Relaxed point defects in AlTiCo2 (Fm-3m)

Each is one defect in a periodic cell, named by the atoms that it adds and removes. Nearby atoms may have rearranged, and its site needn't be the most stable one. Unless it was free, the lattice is the bulk crystal's, which may come from another functional.

One Co vacancy (Al16Co31Ti16, net moment 1.8 μB), relaxed in r2SCAN:
63
Lattice="5.8834 -5.8834 5.6913 5.8834 5.8834 5.6913 -5.8834 5.8834 5.6913" pbc="T T T"
Ti 2.945 -2.941 2.849
Al 2.936 0.005 2.849
Ti 0.066 0.066 2.793
Ti -2.941 2.945 2.849
Al 0.005 2.936 2.849
Ti 2.875 2.875 2.793
Co 4.393 4.393 4.25
Co 1.472 -1.465 4.265
Co 4.432 -1.49 4.287
Co -1.465 1.472 4.265
Co 1.471 1.471 4.306
Co 4.407 1.469 4.265
Co -1.49 4.432 4.287
Co 1.469 4.407 4.265
Al 2.947 -2.941 5.692
Ti 2.941 0.001 5.697
Al 5.883 -0.005 5.692
Al -2.941 2.947 5.692
Ti 0.001 2.941 5.697
Al 2.942 2.942 5.684
Ti 5.88 2.943 5.688
Al -0.005 5.883 5.692
Ti 2.943 5.88 5.688
Co 4.424 -1.482 7.118
Co 7.354 -1.437 7.114
Co 1.471 1.471 7.114
Co 4.414 1.471 7.114
Co 7.354 1.471 7.114
Co -1.482 4.424 7.118
Co 1.471 4.414 7.114
Co 4.424 4.424 7.11
Co 7.354 4.378 7.114
Co -1.437 7.354 7.114
Co 1.471 7.354 7.114
Co 4.378 7.354 7.114
Ti 0.001 0.001 8.532
Al 2.942 -0.001 8.544
Ti 5.88 -0.001 8.54
Al -0.001 2.942 8.544
Ti 2.941 2.941 8.532
Al 5.883 2.947 8.536
Ti -0.001 5.88 8.54
Al 2.947 5.883 8.536
Co 1.471 1.471 9.922
Co 4.432 4.432 9.941
Co 1.469 -1.465 9.964
Co -1.465 1.469 9.964
Co 4.407 1.472 9.964
Co 7.354 1.471 9.96
Co 1.472 4.407 9.964
Co 1.471 7.354 9.96
Al 0.005 0.005 11.379
Ti 2.875 0.066 11.435
Ti 0.066 2.875 11.435
Al 2.936 2.936 11.379
Ti 5.882 2.945 11.379
Ti 2.945 5.882 11.379
Al 5.883 5.883 11.375
Co 4.401 4.401 12.801
Co 7.354 4.411 12.805
Co 4.411 7.354 12.805
Al 5.878 2.942 14.228
Al 2.942 5.878 14.228

One Ti vacancy (Al16Co32Ti15, net moment 1.1 μB), relaxed in r2SCAN:
63
Lattice="5.8834 -5.8834 5.6913 5.8834 5.8834 5.6913 -5.8834 5.8834 5.6913" pbc="T T T"
Co 1.47 -1.467 1.424
Co 1.483 1.464 1.444
Al 2.94 0.006 2.856
Co 4.426 -4.389 4.281
Co 1.471 1.48 4.259
Co 1.475 4.408 4.288
Al 2.943 2.94 5.625
Al 5.88 -5.874 5.692
Al 2.941 -2.939 5.691
Ti 2.939 0.014 5.683
Ti 0.007 2.942 5.685
Ti 5.87 2.944 5.683
Ti 2.941 5.877 5.685
Co 4.421 -4.393 7.119
Co 4.38 -1.469 7.115
Co 1.472 1.476 7.11
Co 4.416 1.468 7.11
Co 7.352 1.504 7.115
Co -1.476 4.415 7.113
Co 1.474 4.409 7.104
Co 4.407 4.411 7.11
Ti 2.944 -2.94 8.537
Al 5.915 -2.925 8.539
Ti -0.003 0.009 8.543
Al 2.941 0.007 8.534
Ti 5.927 -0.044 8.486
Al 8.808 -0.032 8.539
Al -0.002 2.943 8.535
Ti 2.937 2.947 8.524
Al 5.876 2.942 8.534
Ti 8.823 2.939 8.537
Ti 0.005 5.879 8.532
Al 2.941 5.886 8.535
Ti 5.875 5.886 8.543
Al -0.006 8.827 8.548
Co 4.412 -1.47 9.949
Co 4.419 1.464 9.945
Co 7.354 1.471 9.949
Co 1.473 4.411 9.92
Co -1.483 7.366 9.941
Co 1.474 -1.465 9.958
Co 1.474 1.489 9.966
Co -1.467 4.41 9.961
Co 4.394 4.409 9.966
Co 7.349 4.41 9.958
Co 4.389 7.341 9.973
Co 1.474 7.35 9.961
Ti 2.943 0.009 11.379
Al 5.882 0.001 11.371
Ti 5.874 2.94 11.379
Ti 0.048 3.012 11.42
Al 2.925 2.958 11.415
Ti 2.871 5.836 11.42
Al 0 5.884 11.377
Al 5.874 5.887 11.384
Al 2.939 8.826 11.383
Co 4.393 1.491 12.822
Co 7.352 1.476 12.804
Co 4.42 4.401 12.826
Co 7.351 4.414 12.807
Co 4.393 7.346 12.81
Co 2.888 2.996 14.053
Co 4.404 4.412 15.641

One Al vacancy (Al15Co32Ti16, net moment 0.9 μB), relaxed in r2SCAN:
63
Lattice="5.8834 -5.8834 5.6913 5.8834 5.8834 5.6913 -5.8834 5.8834 5.6913" pbc="T T T"
Co -0.036 0.035 0.052
Co 1.451 -1.452 1.41
Ti -0.069 0.069 2.743
Al 2.937 0.001 2.846
Ti -2.875 2.875 2.789
Al -0.004 2.947 2.855
Co 1.445 -1.445 4.246
Co -4.379 4.379 4.245
Co 4.409 -1.478 4.274
Co -1.469 1.468 4.302
Co 1.458 1.47 4.263
Co 4.411 1.472 4.271
Co -1.469 4.41 4.267
Co 1.491 4.437 4.291
Co 4.402 4.411 4.274
Ti 5.804 -3.058 5.739
Al 2.937 -2.937 5.688
Al -0.002 0.001 5.693
Ti 2.933 0.001 5.69
Al 5.88 -0.007 5.693
Al -2.938 2.938 5.685
Ti -0.002 2.939 5.699
Al 2.932 2.943 5.694
Co 1.477 -1.478 7.114
Co 7.338 -1.481 7.116
Co 4.412 -1.44 7.114
Co -1.471 1.471 7.12
Co 1.467 1.469 7.12
Co 4.412 1.47 7.113
Co 7.347 1.473 7.111
Co -1.473 4.419 7.111
Co 1.481 4.428 7.116
Co 4.402 4.375 7.117
Co 1.439 7.355 7.114
Ti 8.823 -2.935 8.542
Al 2.94 -0.004 8.534
Ti 5.885 0.001 8.54
Al 8.82 0 8.544
Ti -2.948 2.948 8.529
Al 0 2.947 8.544
Ti 2.935 2.944 8.542
Al 5.882 2.946 8.537
Ti -0.001 5.882 8.54
Al 2.936 5.887 8.546
Ti 0 0 8.598
Co -1.491 1.491 9.91
Co 1.472 1.482 9.965
Co 4.411 1.472 9.962
Co 7.361 1.475 9.965
Co 1.446 4.392 9.982
Co 4.413 4.425 9.954
Co 1.473 7.352 9.958
Ti 2.912 0 11.369
Al 5.89 0.003 11.384
Ti 8.941 0.08 11.431
Al 2.94 2.951 11.385
Ti 5.882 2.951 11.381
Ti 2.944 5.885 11.39
Ti 0 8.854 11.369
Co 1.509 1.481 12.809
Co 4.413 1.471 12.805
Co 4.414 4.416 12.811
Al 5.887 2.943 14.225
